Relaxed structures: F-43m CdS(110) on I-42d ZnSnP2(110)

2 cells of CdS(110) on 1 of ZnSnP2(110), with [1-12] along [1-11]; the film is strained by −3.8% and −4.0% in the plane and +4.3% along its normal. The learned potential PET-MAD placed the film on the substrate, for up to three pairs of terminations. DFT then relaxed up to 6 Å on each side of the interface, with the rest of the substrate held and the rest of the film rigid, and the same atoms of each slab alone.

The interface (22 Cd, 24 P, 22 S, 12 Sn and 12 Zn atoms), relaxed in r2SCAN+rVV10:
92
Lattice="6.9057 0 0 -2.3148 6.5062 0 0 0 60.48" pbc="T T F"
P 5.887 0.788 7.329
P 1.235 3.892 7.265
Zn -0.829 3.083 7.923
Sn 1.399 6.217 7.89
Zn 2.241 3.29 9.361
P 4.525 3.985 9.416
Sn -2.284 6.495 9.476
P 2.356 0.92 9.587
P 1.199 4.122 11.376
Sn 5.744 3.244 11.492
Zn 1.151 6.502 11.502
P 5.72 0.732 11.575
P 2.25 0.742 13.388
Zn 0 0 13.475
Sn 2.296 3.253 13.475
P 4.646 4.138 13.562
P 5.803 0.884 15.379
Sn 3.453 0 15.466
Zn -1.157 3.253 15.466
P 1.093 3.995 15.553
P 4.546 3.995 17.369
Sn 0 0 17.456
P 2.351 0.884 17.543
Zn 2.296 3.253 17.456
Zn 3.453 0 19.447
Sn -1.157 3.253 19.447
P 1.193 4.138 19.36
P 5.703 0.742 19.534
Zn 0 0 21.438
P 2.25 0.742 21.351
Sn 2.296 3.253 21.438
P 4.646 4.138 21.525
P 5.803 0.884 23.341
Sn 3.453 0 23.428
Zn -1.157 3.253 23.428
P 1.093 3.995 23.516
P 4.536 3.999 25.318
Sn 6.9 0.004 25.427
Zn 2.289 3.253 25.424
P 2.346 0.886 25.5
P 1.186 4.156 27.332
Zn 3.425 0.02 27.413
Sn -1.153 3.243 27.377
P 5.679 0.74 27.506
P 2.272 0.682 29.334
Sn 2.34 3.137 29.316
Zn 0.038 0.031 29.374
P 4.625 4.16 29.427
Cd 3.526 0.013 31.372
S 5.966 0.633 31.429
Cd -1.111 3.132 31.409
S 1.334 3.933 31.462
S 2.531 0.61 33.622
Cd 2.458 3.109 33.621
S 4.836 3.89 33.62
Cd -2.193 6.403 33.58
S 5.986 0.622 35.76
Cd -1.024 3.126 35.771
S 1.372 3.876 35.757
Cd 1.277 6.384 35.772
S 2.524 0.625 37.919
Cd 2.424 3.132 37.921
S 4.819 3.879 37.919
Cd -2.186 6.385 37.921
S 5.977 0.625 40.08
Cd -1.028 3.132 40.082
S 1.366 3.879 40.08
Cd 1.267 6.385 40.082
S 2.524 0.625 42.242
Cd 2.424 3.132 42.243
S 4.819 3.879 42.242
Cd -2.186 6.385 42.243
S 5.977 0.625 44.403
Cd -1.028 3.132 44.405
S 1.366 3.879 44.403
Cd 1.267 6.385 44.405
S 2.524 0.625 46.564
Cd 2.424 3.132 46.566
S 4.819 3.879 46.564
Cd -2.186 6.385 46.566
Cd -0.986 3.105 48.669
Cd 1.31 6.358 48.669
S 6.02 0.599 48.761
S 1.409 3.852 48.761
S 2.526 0.626 50.797
S 4.822 3.879 50.797
Cd 2.429 3.131 51.001
Cd -2.181 6.384 51.001
Cd -0.662 2.879 52.534
Cd 1.634 6.132 52.534
S 6.106 0.54 53.223
S 1.496 3.793 53.223

The strained slab of F-43m CdS(110) alone (22 Cd and 22 S atoms), relaxed in r2SCAN+rVV10:
44
Lattice="6.9057 0 0 -2.3148 6.5062 0 0 0 35.84" pbc="T T F"
S 6.088 0.541 6.94
S 1.479 3.793 6.939
Cd -0.68 2.88 7.628
Cd 1.615 6.131 7.628
Cd 2.41 3.131 9.161
Cd -2.199 6.386 9.161
S 2.509 0.626 9.365
S 4.802 3.88 9.364
S 6.002 0.599 11.402
S 1.393 3.852 11.402
Cd -1.003 3.106 11.492
Cd 1.293 6.358 11.492
S 2.506 0.626 13.597
Cd 2.407 3.133 13.598
S 4.801 3.879 13.597
Cd -2.204 6.386 13.598
S 5.959 0.626 15.758
Cd -1.046 3.133 15.76
S 1.349 3.879 15.758
Cd 1.249 6.386 15.76
S 2.506 0.626 17.919
Cd 2.407 3.133 17.921
S 4.801 3.879 17.919
Cd -2.204 6.386 17.921
S 5.959 0.626 20.081
Cd -1.046 3.133 20.082
S 1.349 3.879 20.081
Cd 1.249 6.386 20.082
S 2.506 0.626 22.242
Cd 2.407 3.133 22.244
S 4.801 3.879 22.242
Cd -2.204 6.386 22.244
Cd -1.003 3.106 24.347
Cd 1.292 6.359 24.347
S 6.002 0.599 24.439
S 1.392 3.853 24.439
S 2.509 0.627 26.474
S 4.804 3.88 26.474
Cd 2.411 3.131 26.679
Cd -2.199 6.385 26.679
Cd -0.679 2.88 28.212
Cd 1.616 6.133 28.212
S 6.088 0.541 28.901
S 1.478 3.794 28.901
